Relaxed structures from a DFT study of the reaction Si-H* + AlMe3 → Si-AlMe2* + CH4 (ligand exchange on a hydrogen-ended surface) on Si(100)-(2×1), with one H on each dimer atom

They can include metastable forms and reference structures, such as a clean host or a free molecule. Learned potentials proposed many of the starting structures, and made any amorphous part.

A slab (H24Si56), relaxed in r2SCAN+rVV10 with the first 32 atoms held:
80
Lattice="10.8715 0 0 0 10.8715 0 0 0 27.5" pbc="T T F"
H 0.806 0.806 6.005
H 6.239 0.804 6
H 1.912 1.912 6.005
H 7.35 1.914 6
H 3.524 3.524 6.005
H 8.957 3.522 6
H 4.63 4.63 6.005
H 10.068 4.632 6
H 0.804 6.239 6
H 6.242 6.242 6.005
H 7.348 7.348 6.005
H 1.914 7.35 6
H 3.522 8.957 6
H 8.959 8.959 6.005
H 4.632 10.068 6
H 10.066 10.066 6.005
Si 0 0 6.928
Si 5.436 0 6.928
Si 2.718 2.718 6.928
Si 8.154 2.718 6.928
Si 0 5.436 6.928
Si 5.436 5.436 6.928
Si 2.718 8.154 6.928
Si 8.154 8.154 6.928
Si 4.077 1.359 8.287
Si 9.513 1.359 8.287
Si 1.359 4.077 8.287
Si 6.795 4.077 8.287
Si 4.077 6.795 8.287
Si 9.513 6.795 8.287
Si 1.359 9.513 8.287
Si 6.795 9.513 8.287
Si 8.13 0.023 9.643
Si 5.459 2.695 9.643
Si 10.848 2.741 9.643
Si 8.177 5.413 9.643
Si 2.694 5.459 9.643
Si 0.023 8.13 9.643
Si 5.412 8.177 9.643
Si 2.741 10.848 9.643
Si 1.359 1.359 10.917
Si 4.077 4.077 10.917
Si 6.795 6.794 10.917
Si 9.512 9.513 10.917
Si 6.795 1.359 11.084
Si 9.512 4.077 11.084
Si 1.359 6.795 11.084
Si 4.077 9.513 11.084
Si 0 0 12.232
Si 2.718 2.718 12.232
Si 5.436 5.436 12.232
Si 8.154 8.153 12.232
Si 5.436 0 12.485
Si 8.154 2.718 12.485
Si 0 5.436 12.485
Si 2.718 8.153 12.485
Si 9.59 1.282 13.724
Si 4 1.436 13.725
Si 1.436 4 13.725
Si 6.717 4.154 13.725
Si 4.154 6.717 13.725
Si 9.435 6.872 13.725
Si 6.872 9.435 13.725
Si 1.281 9.589 13.725
Si 2.21 0.507 14.944
Si 0.507 2.21 14.944
Si 4.928 3.225 14.944
Si 3.225 4.928 14.944
Si 7.646 5.943 14.943
Si 5.943 7.646 14.943
Si 10.363 8.661 14.944
Si 8.661 10.364 14.943
H 2.588 0.13 16.338
H 0.129 2.588 16.338
H 5.306 2.847 16.338
H 2.848 5.306 16.338
H 8.023 5.565 16.338
H 5.565 8.024 16.337
H 10.741 8.284 16.338
H 8.282 10.742 16.337

A slab (AlC3H33Si56), relaxed in r2SCAN+rVV10 with the first 32 atoms held:
93
Lattice="10.8715 0 0 0 10.8715 0 0 0 27.5" pbc="T T F"
H 0.806 0.806 6.005
H 6.239 0.804 6
H 1.912 1.912 6.005
H 7.35 1.914 6
H 3.524 3.524 6.005
H 8.957 3.522 6
H 4.63 4.63 6.005
H 10.068 4.632 6
H 0.804 6.239 6
H 6.242 6.242 6.005
H 7.348 7.348 6.005
H 1.914 7.35 6
H 3.522 8.957 6
H 8.959 8.959 6.005
H 4.632 10.068 6
H 10.066 10.066 6.005
Si 0 0 6.928
Si 5.436 0 6.928
Si 2.718 2.718 6.928
Si 8.154 2.718 6.928
Si 0 5.436 6.928
Si 5.436 5.436 6.928
Si 2.718 8.154 6.928
Si 8.154 8.154 6.928
Si 4.077 1.359 8.287
Si 9.513 1.359 8.287
Si 1.359 4.077 8.287
Si 6.795 4.077 8.287
Si 4.077 6.795 8.287
Si 9.513 6.795 8.287
Si 1.359 9.513 8.287
Si 6.795 9.513 8.287
Si 8.13 0.024 9.644
Si 5.46 2.694 9.644
Si 10.847 2.741 9.643
Si 8.176 5.413 9.643
Si 2.696 5.458 9.643
Si 0.023 8.131 9.644
Si 5.413 8.178 9.643
Si 2.741 10.849 9.643
Si 1.359 1.36 10.916
Si 4.078 4.075 10.918
Si 6.794 6.794 10.916
Si 9.511 9.514 10.919
Si 6.795 1.359 11.087
Si 9.508 4.073 11.082
Si 1.36 6.794 11.082
Si 4.08 9.517 11.082
Si 0.001 0.001 12.233
Si 2.72 2.715 12.233
Si 5.439 5.434 12.233
Si 8.153 8.153 12.233
Si 5.433 0.006 12.491
Si 8.148 2.72 12.492
Si 10.87 5.43 12.477
Si 2.723 8.155 12.477
Si 9.598 1.296 13.73
Si 3.999 1.44 13.736
Si 1.432 3.999 13.717
Si 6.713 4.155 13.736
Si 4.155 6.721 13.717
Si 9.434 6.859 13.716
Si 6.857 9.427 13.73
Si 1.294 9.591 13.717
Si 4.912 3.241 14.95
Si 3.212 4.941 14.933
Si 10.39 8.635 14.927
Si 8.694 10.331 14.885
Si 2.213 0.502 14.95
Si 0.52 2.211 14.951
Si 7.651 5.941 14.95
Si 5.943 7.634 14.95
H 2.576 0.117 16.344
H 5.427 0.177 16.282
H 0.156 2.592 16.344
H 7.982 2.723 16.277
H 2.829 5.325 16.324
H 8.037 5.578 16.344
H 5.561 7.999 16.344
H 10.74 8.285 16.335
H 8.385 10.639 16.332
H 5.263 2.89 16.352
C 5.618 0.143 17.362
C 8.014 2.537 17.357
H 9.029 2.762 17.694
H 5.395 9.998 17.697
Al 7.442 0.714 17.825
H 4.872 0.803 17.817
H 7.351 3.284 17.808
H 8.296 9.481 19.063
C 8.473 10.558 19.137
H 9.55 10.724 19.051
H 8.193 10.85 20.156

A slab (AlC3H33Si56), relaxed in r2SCAN+rVV10 with the first 32 atoms held:
93
Lattice="10.8715 0 0 0 10.8715 0 0 0 27.5" pbc="T T F"
H 0.806 0.806 6.005
H 6.239 0.804 6
H 1.912 1.912 6.005
H 7.35 1.914 6
H 3.524 3.524 6.005
H 8.957 3.522 6
H 4.63 4.63 6.005
H 10.068 4.632 6
H 0.804 6.239 6
H 6.242 6.242 6.005
H 7.348 7.348 6.005
H 1.914 7.35 6
H 3.522 8.957 6
H 8.959 8.959 6.005
H 4.632 10.068 6
H 10.066 10.066 6.005
Si 0 0 6.928
Si 5.436 0 6.928
Si 2.718 2.718 6.928
Si 8.154 2.718 6.928
Si 0 5.436 6.928
Si 5.436 5.436 6.928
Si 2.718 8.154 6.928
Si 8.154 8.154 6.928
Si 4.077 1.359 8.287
Si 9.513 1.359 8.287
Si 1.359 4.077 8.287
Si 6.795 4.077 8.287
Si 4.077 6.795 8.287
Si 9.513 6.795 8.287
Si 1.359 9.513 8.287
Si 6.795 9.513 8.287
Si 8.132 0.023 9.644
Si 5.459 2.695 9.643
Si 10.848 2.741 9.644
Si 8.177 5.412 9.642
Si 2.694 5.46 9.644
Si 0.023 8.131 9.644
Si 5.412 8.177 9.643
Si 2.741 10.848 9.642
Si 1.36 1.359 10.917
Si 4.077 4.077 10.915
Si 6.793 6.792 10.914
Si 9.513 9.513 10.92
Si 6.796 1.359 11.084
Si 9.513 4.078 11.084
Si 1.358 6.796 11.086
Si 4.074 9.512 11.083
Si 2.719 2.72 12.23
Si 5.437 5.434 12.232
Si 8.153 8.148 12.23
Si 0.006 10.87 12.235
Si 5.431 0.004 12.481
Si 8.152 2.722 12.486
Si 0 5.435 12.486
Si 2.717 8.154 12.488
Si 9.601 1.296 13.722
Si 4 1.44 13.723
Si 1.438 3.999 13.724
Si 6.717 4.156 13.73
Si 4.154 6.715 13.722
Si 9.431 6.867 13.727
Si 6.855 9.425 13.715
Si 1.287 9.593 13.736
Si 4.929 3.225 14.949
Si 3.226 4.928 14.945
Si 10.372 8.646 14.949
Si 8.67 10.349 14.887
Si 2.221 0.511 14.954
Si 0.516 2.216 14.956
Si 7.644 5.942 14.955
Si 5.937 7.642 14.951
H 2.62 0.135 16.341
H 0.128 2.611 16.34
H 5.306 2.846 16.342
H 2.845 5.31 16.336
H 8.025 5.56 16.346
H 5.538 8.029 16.333
H 10.73 8.274 16.347
H 8.217 10.786 16.261
H 0.156 10.864 17.164
H 8.401 8.044 17.709
H 7.888 2.153 18.006
H 6.494 1.091 18.225
Al 8.68 10.573 18.217
C 10.632 10.816 18.184
H 6.877 8.707 18.304
C 7.962 8.757 18.416
C 7.53 1.261 18.529
H 0.073 0.872 18.672
H 0.289 9.991 18.67
H 8.197 8.368 19.414
H 7.508 1.515 19.595

A slab (AlC3H33Si56), relaxed in r2SCAN+rVV10 with the first 32 atoms held:
93
Lattice="10.8715 0 0 0 10.8715 0 0 0 27.5" pbc="T T F"
H 0.806 0.806 6.006
H 6.239 0.804 6
H 1.912 1.912 6.006
H 7.35 1.914 6
H 3.524 3.524 6.006
H 8.957 3.522 6
H 4.63 4.63 6.006
H 10.068 4.632 6
H 0.804 6.239 6
H 6.242 6.242 6.006
H 7.348 7.348 6.006
H 1.914 7.35 6
H 3.522 8.957 6
H 8.959 8.959 6.006
H 4.632 10.068 6
H 10.066 10.066 6.006
Si 0 0 6.928
Si 5.436 0 6.928
Si 2.718 2.718 6.928
Si 8.154 2.718 6.928
Si 0 5.436 6.928
Si 5.436 5.436 6.928
Si 2.718 8.154 6.928
Si 8.154 8.154 6.928
Si 4.077 1.359 8.287
Si 9.513 1.359 8.287
Si 1.359 4.077 8.287
Si 6.795 4.077 8.287
Si 4.077 6.795 8.287
Si 9.513 6.795 8.287
Si 1.359 9.513 8.287
Si 6.795 9.513 8.287
Si 8.13 0.024 9.644
Si 5.46 2.694 9.644
Si 10.848 2.741 9.643
Si 8.177 5.413 9.643
Si 2.696 5.458 9.643
Si 0.023 8.131 9.644
Si 5.413 8.178 9.643
Si 2.741 10.849 9.643
Si 1.359 1.36 10.916
Si 4.078 4.076 10.917
Si 6.794 6.795 10.916
Si 9.511 9.514 10.918
Si 6.795 1.359 11.087
Si 9.509 4.073 11.082
Si 1.36 6.794 11.082
Si 4.081 9.517 11.082
Si 0.001 0.001 12.233
Si 2.72 2.716 12.232
Si 5.438 5.434 12.232
Si 8.153 8.154 12.233
Si 5.434 0.006 12.491
Si 8.148 2.72 12.491
Si -0.001 5.43 12.476
Si 2.724 8.155 12.476
Si 9.598 1.297 13.729
Si 3.998 1.441 13.735
Si 1.433 3.999 13.717
Si 6.714 4.155 13.734
Si 4.155 6.721 13.717
Si 9.435 6.86 13.715
Si 6.857 9.427 13.73
Si 1.294 9.591 13.715
Si 2.213 0.503 14.949
Si 0.52 2.211 14.949
Si 4.913 3.242 14.948
Si 3.213 4.941 14.932
Si 7.652 5.94 14.949
Si 5.943 7.633 14.95
Si 10.391 8.635 14.925
Si 8.694 10.332 14.886
H 2.576 0.117 16.342
H 5.429 0.188 16.266
H 0.156 2.593 16.343
H 7.978 2.728 16.288
H 5.265 2.891 16.349
H 2.831 5.322 16.324
H 8.039 5.577 16.342
H 5.561 7.996 16.343
H 10.741 8.284 16.333
H 8.389 10.64 16.333
C 5.611 0.144 17.347
C 8.009 2.536 17.368
H 9.025 2.755 17.706
H 5.389 9.996 17.671
Al 7.431 0.713 17.825
H 4.861 0.799 17.803
H 7.349 3.284 17.822
H 8.292 9.467 19.033
C 8.451 10.544 19.137
H 9.527 10.73 19.08
H 8.142 10.807 20.156

A slab (AlC2H29Si56), relaxed in r2SCAN+rVV10 with the first 32 atoms held:
88
Lattice="10.8715 0 0 0 10.8715 0 0 0 27.5" pbc="T T F"
H 0.806 0.806 6.005
H 6.239 0.804 6
H 1.912 1.912 6.005
H 7.35 1.914 6
H 3.524 3.524 6.005
H 8.957 3.522 6
H 4.63 4.63 6.005
H 10.068 4.632 6
H 0.804 6.239 6
H 6.242 6.242 6.005
H 7.348 7.348 6.005
H 1.914 7.35 6
H 3.522 8.957 6
H 8.959 8.959 6.005
H 4.632 10.068 6
H 10.066 10.066 6.005
Si 0 0 6.928
Si 5.436 0 6.928
Si 2.718 2.718 6.928
Si 8.154 2.718 6.928
Si 0 5.436 6.928
Si 5.436 5.436 6.928
Si 2.718 8.154 6.928
Si 8.154 8.154 6.928
Si 4.077 1.359 8.287
Si 9.513 1.359 8.287
Si 1.359 4.077 8.287
Si 6.795 4.077 8.287
Si 4.077 6.795 8.287
Si 9.513 6.795 8.287
Si 1.359 9.513 8.287
Si 6.795 9.513 8.287
Si 8.13 0.024 9.642
Si 5.46 2.694 9.641
Si 10.849 2.743 9.646
Si 8.178 5.411 9.642
Si 2.694 5.46 9.644
Si 0.023 8.131 9.642
Si 5.411 8.176 9.646
Si 2.743 10.847 9.642
Si 1.362 1.358 10.915
Si 4.078 4.076 10.914
Si 6.795 6.791 10.916
Si 9.513 9.512 10.915
Si 6.794 1.36 11.083
Si 9.514 4.083 11.089
Si 1.356 6.797 11.084
Si 4.071 9.511 11.089
Si 0 0.002 12.227
Si 2.72 2.719 12.23
Si 5.435 5.433 12.231
Si 8.152 8.154 12.227
Si 8.158 2.716 12.483
Si 10.87 5.448 12.494
Si 2.705 8.154 12.494
Si 5.438 10.867 12.482
Si 9.582 1.266 13.715
Si 4 1.43 13.72
Si 1.437 4.001 13.723
Si 6.724 4.153 13.723
Si 4.152 6.716 13.722
Si 9.43 6.892 13.737
Si 6.887 9.444 13.716
Si 1.262 9.594 13.737
Si 2.206 0.511 14.94
Si 0.502 2.21 14.929
Si 4.932 3.219 14.936
Si 3.228 4.925 14.946
Si 7.64 5.949 14.941
Si 5.942 7.653 14.929
Si 10.324 8.7 14.972
Si 8.61 10.417 15.013
H 2.579 0.141 16.338
H 0.15 2.59 16.329
H 5.319 2.826 16.329
H 2.856 5.298 16.344
H 8.011 5.579 16.341
H 5.558 8.007 16.327
H 10.729 8.295 16.352
H 8.522 2.979 16.788
H 5.189 10.503 16.94
Al 7.552 0.609 16.972
C 8.265 2.307 17.613
C 5.933 10.692 17.72
H 9.186 2.165 18.186
H 6.127 9.725 18.193
H 7.548 2.824 18.256
H 5.474 0.475 18.466

A slab (AlC2H29Si56), relaxed in r2SCAN+rVV10 with the first 32 atoms held:
88
Lattice="10.8715 0 0 0 10.8715 0 0 0 27.5" pbc="T T F"
H 0.806 0.806 6.005
H 6.239 0.804 6
H 1.912 1.912 6.005
H 7.35 1.914 6
H 3.524 3.524 6.005
H 8.957 3.522 6
H 4.63 4.63 6.005
H 10.068 4.632 6
H 0.804 6.239 6
H 6.242 6.242 6.005
H 7.348 7.348 6.005
H 1.914 7.35 6
H 3.522 8.957 6
H 8.959 8.959 6.005
H 4.632 10.068 6
H 10.066 10.066 6.005
Si 0 0 6.928
Si 5.436 0 6.928
Si 2.718 2.718 6.928
Si 8.154 2.718 6.928
Si 0 5.436 6.928
Si 5.436 5.436 6.928
Si 2.718 8.154 6.928
Si 8.154 8.154 6.928
Si 4.077 1.359 8.287
Si 9.513 1.359 8.287
Si 1.359 4.077 8.287
Si 6.795 4.077 8.287
Si 4.077 6.795 8.287
Si 9.513 6.795 8.287
Si 1.359 9.513 8.287
Si 6.795 9.513 8.287
Si 8.13 0.024 9.644
Si 5.459 2.695 9.643
Si 10.849 2.742 9.644
Si 8.178 5.409 9.642
Si 2.694 5.46 9.644
Si 0.023 8.132 9.642
Si 5.412 8.177 9.644
Si 2.742 10.848 9.643
Si 1.362 1.359 10.916
Si 4.076 4.076 10.917
Si 6.795 6.792 10.912
Si 9.512 9.513 10.916
Si 6.793 1.36 11.085
Si 9.513 4.077 11.087
Si 1.357 6.797 11.084
Si 4.076 9.514 11.086
Si 0 0.002 12.229
Si 2.719 2.718 12.235
Si 5.434 5.438 12.23
Si 8.15 8.152 12.225
Si 5.436 -0.001 12.487
Si 8.155 2.714 12.487
Si 10.87 5.442 12.487
Si 2.713 8.158 12.487
Si 9.583 1.266 13.724
Si 4.001 1.435 13.732
Si 1.434 4.002 13.723
Si 6.719 4.156 13.721
Si 4.152 6.721 13.723
Si 9.433 6.883 13.727
Si 6.885 9.441 13.715
Si 1.276 9.597 13.728
Si 2.204 0.513 14.948
Si 0.498 2.214 14.938
Si 4.929 3.232 14.941
Si 3.223 4.932 14.942
Si 7.643 5.95 14.939
Si 5.943 7.656 14.933
Si 10.347 8.685 14.946
Si 8.628 10.383 14.995
H 2.575 0.135 16.345
H 0.124 2.6 16.332
H 5.314 2.865 16.337
H 2.848 5.308 16.339
H 8.017 5.572 16.336
H 5.57 8.028 16.332
H 10.744 8.285 16.331
H 5.363 0.058 16.803
Al 7.909 0.244 17.222
C 6.016 0.115 17.677
H 10.247 0.656 18.255
H 5.686 0.956 18.294
H 5.84 10.077 18.263
C 9.22 0.948 18.481
H 9.19 2.043 18.463
H 8.995 0.648 19.509

A slab (AlC2H29Si56), relaxed in r2SCAN+rVV10 with the first 32 atoms held:
88
Lattice="10.8715 0 0 0 10.8715 0 0 0 27.5" pbc="T T F"
H 0.806 0.806 6.005
H 6.239 0.804 6
H 1.912 1.912 6.005
H 7.35 1.914 6
H 3.524 3.524 6.005
H 8.957 3.522 6
H 4.63 4.63 6.005
H 10.068 4.632 6
H 0.804 6.239 6
H 6.242 6.242 6.005
H 7.348 7.348 6.005
H 1.914 7.35 6
H 3.522 8.957 6
H 8.959 8.959 6.005
H 4.632 10.068 6
H 10.066 10.066 6.005
Si 0 0 6.928
Si 5.436 0 6.928
Si 2.718 2.718 6.928
Si 8.154 2.718 6.928
Si 0 5.436 6.928
Si 5.436 5.436 6.928
Si 2.718 8.154 6.928
Si 8.154 8.154 6.928
Si 4.077 1.359 8.287
Si 9.513 1.359 8.287
Si 1.359 4.077 8.287
Si 6.795 4.077 8.287
Si 4.077 6.795 8.287
Si 9.513 6.795 8.287
Si 1.359 9.513 8.287
Si 6.795 9.513 8.287
Si 8.13 0.024 9.644
Si 5.459 2.695 9.643
Si 10.848 2.742 9.644
Si 8.178 5.411 9.642
Si 2.694 5.46 9.644
Si 0.022 8.131 9.643
Si 5.412 8.176 9.645
Si 2.744 10.847 9.642
Si 1.363 1.359 10.912
Si 4.078 4.077 10.917
Si 6.795 6.791 10.916
Si 9.513 9.513 10.916
Si 6.794 1.361 11.084
Si 9.512 4.078 11.086
Si 1.357 6.796 11.085
Si 4.077 9.512 11.087
Si 0.003 0.003 12.225
Si 2.717 2.719 12.23
Si 5.437 5.434 12.235
Si 8.152 8.153 12.229
Si 8.155 2.717 12.486
Si 10.868 5.44 12.488
Si 2.712 8.155 12.488
Si 5.44 10.87 12.486
Si 9.585 1.269 13.714
Si 3.998 1.434 13.721
Si 1.434 4.002 13.724
Si 6.72 4.153 13.732
Si 4.152 6.719 13.723
Si 9.429 6.878 13.729
Si 6.886 9.441 13.722
Si 1.272 9.592 13.727
Si 2.205 0.51 14.939
Si 0.499 2.21 14.933
Si 4.923 3.224 14.942
Si 3.223 4.93 14.943
Si 7.641 5.95 14.949
Si 5.939 7.656 14.938
Si 10.34 8.68 14.946
Si 8.64 10.398 14.991
H 2.586 0.137 16.336
H 0.126 2.584 16.331
H 5.29 2.842 16.34
H 2.847 5.305 16.339
H 8.018 5.579 16.346
H 5.552 8.032 16.331
H 10.741 8.284 16.331
H 8.076 2.792 16.802
Al 7.914 0.247 17.222
C 8.07 2.138 17.677
H 9.017 2.31 18.203
H 7.419 8.776 18.204
H 7.272 2.47 18.346
C 7.2 9.809 18.476
H 6.109 9.905 18.517
H 7.564 9.982 19.493

A slab (AlC2H29Si56), relaxed in r2SCAN+rVV10 with the first 32 atoms held:
88
Lattice="10.8715 0 0 0 10.8715 0 0 0 27.5" pbc="T T F"
H 0.806 0.806 6.006
H 6.239 0.804 6
H 1.912 1.912 6.006
H 7.35 1.914 6
H 3.524 3.524 6.006
H 8.957 3.522 6
H 4.63 4.63 6.006
H 10.068 4.632 6
H 0.804 6.239 6
H 6.242 6.242 6.006
H 7.348 7.348 6.006
H 1.914 7.35 6
H 3.522 8.957 6
H 8.959 8.959 6.006
H 4.632 10.068 6
H 10.066 10.066 6.006
Si 0 0 6.928
Si 5.436 0 6.928
Si 2.718 2.718 6.928
Si 8.154 2.718 6.928
Si 0 5.436 6.928
Si 5.436 5.436 6.928
Si 2.718 8.154 6.928
Si 8.154 8.154 6.928
Si 4.077 1.359 8.287
Si 9.513 1.359 8.287
Si 1.359 4.077 8.287
Si 6.795 4.077 8.287
Si 4.077 6.795 8.287
Si 9.513 6.795 8.287
Si 1.359 9.513 8.287
Si 6.795 9.513 8.287
Si 8.13 0.024 9.644
Si 5.459 2.695 9.643
Si 10.85 2.742 9.645
Si 8.178 5.41 9.642
Si 2.694 5.46 9.644
Si 0.023 8.132 9.643
Si 5.412 8.177 9.644
Si 2.742 10.848 9.643
Si 1.362 1.359 10.917
Si 4.076 4.076 10.917
Si 6.795 6.792 10.912
Si 9.513 9.513 10.916
Si 6.793 1.36 11.085
Si 9.514 4.077 11.087
Si 1.358 6.797 11.085
Si 4.076 9.514 11.086
Si 0 0.002 12.229
Si 2.719 2.718 12.235
Si 5.434 5.438 12.23
Si 8.151 8.152 12.225
Si 5.436 -0.001 12.487
Si 8.155 2.715 12.487
Si 10.87 5.442 12.488
Si 2.713 8.157 12.488
Si 9.583 1.267 13.723
Si 4.001 1.435 13.732
Si 1.434 4.002 13.724
Si 6.72 4.157 13.72
Si 4.152 6.721 13.723
Si 9.434 6.883 13.727
Si 6.885 9.441 13.714
Si 1.275 9.596 13.728
Si 2.205 0.513 14.947
Si 0.498 2.213 14.937
Si 4.929 3.232 14.94
Si 3.223 4.932 14.943
Si 7.644 5.949 14.938
Si 5.944 7.656 14.932
Si 10.345 8.687 14.947
Si 8.626 10.386 14.994
H 2.576 0.136 16.345
H 0.125 2.596 16.333
H 5.314 2.866 16.338
H 2.849 5.308 16.339
H 8.017 5.57 16.335
H 5.571 8.027 16.331
H 10.742 8.287 16.332
H 5.347 0.031 16.757
Al 7.882 0.239 17.216
C 5.984 0.091 17.643
H 5.804 10.049 18.222
H 10.189 0.564 18.325
H 5.634 0.927 18.256
H 9.249 2.042 18.359
C 9.181 0.955 18.48
H 8.896 0.77 19.519

A slab (AlC2H29Si56), relaxed in r2SCAN+rVV10 with the first 32 atoms held:
88
Lattice="10.8715 0 0 0 10.8715 0 0 0 27.5" pbc="T T F"
H 0.806 0.806 6.005
H 6.239 0.804 6
H 1.912 1.912 6.005
H 7.35 1.914 6
H 3.524 3.524 6.005
H 8.957 3.522 6
H 4.63 4.63 6.005
H 10.068 4.632 6
H 0.804 6.239 6
H 6.242 6.242 6.005
H 7.348 7.348 6.005
H 1.914 7.35 6
H 3.522 8.957 6
H 8.959 8.959 6.005
H 4.632 10.068 6
H 10.066 10.066 6.005
Si 0 0 6.928
Si 5.436 0 6.928
Si 2.718 2.718 6.928
Si 8.154 2.718 6.928
Si 0 5.436 6.928
Si 5.436 5.436 6.928
Si 2.718 8.154 6.928
Si 8.154 8.154 6.928
Si 4.077 1.359 8.287
Si 9.513 1.359 8.287
Si 1.359 4.077 8.287
Si 6.795 4.077 8.287
Si 4.077 6.795 8.287
Si 9.513 6.795 8.287
Si 1.359 9.513 8.287
Si 6.795 9.513 8.287
Si 8.13 0.024 9.644
Si 5.459 2.695 9.643
Si 10.849 2.741 9.644
Si 8.178 5.409 9.642
Si 2.694 5.46 9.644
Si 0.023 8.132 9.643
Si 5.412 8.177 9.643
Si 2.742 10.848 9.643
Si 1.361 1.359 10.917
Si 4.077 4.077 10.918
Si 6.795 6.792 10.912
Si 9.513 9.514 10.917
Si 6.793 1.36 11.085
Si 9.513 4.075 11.087
Si 1.358 6.797 11.084
Si 4.077 9.514 11.085
Si 0 0.002 12.231
Si 2.72 2.717 12.234
Si 5.435 5.438 12.231
Si 8.151 8.152 12.225
Si 5.437 0 12.487
Si 8.155 2.714 12.489
Si 10.87 5.44 12.485
Si 2.715 8.158 12.486
Si 9.583 1.267 13.728
Si 4.001 1.436 13.732
Si 1.435 4.003 13.722
Si 6.719 4.157 13.722
Si 4.152 6.721 13.724
Si 9.435 6.881 13.723
Si 6.886 9.442 13.715
Si 1.278 9.596 13.727
Si 2.206 0.512 14.948
Si 0.5 2.215 14.937
Si 4.929 3.233 14.942
Si 3.223 4.933 14.942
Si 7.645 5.951 14.938
Si 5.944 7.657 14.932
Si 10.348 8.683 14.942
Si 8.63 10.381 14.996
H 2.576 0.135 16.346
H 0.126 2.603 16.331
H 5.311 2.867 16.34
H 2.847 5.309 16.338
H 8.02 5.576 16.335
H 5.573 8.032 16.332
H 10.745 8.282 16.327
H 5.395 0.076 16.847
Al 7.948 0.109 17.276
C 6.05 0.117 17.72
H 10.183 0.998 18.176
H 5.771 0.994 18.311
H 5.819 10.112 18.335
C 9.341 0.442 18.595
H 9.75 10.358 18.944
H 8.981 0.979 19.476
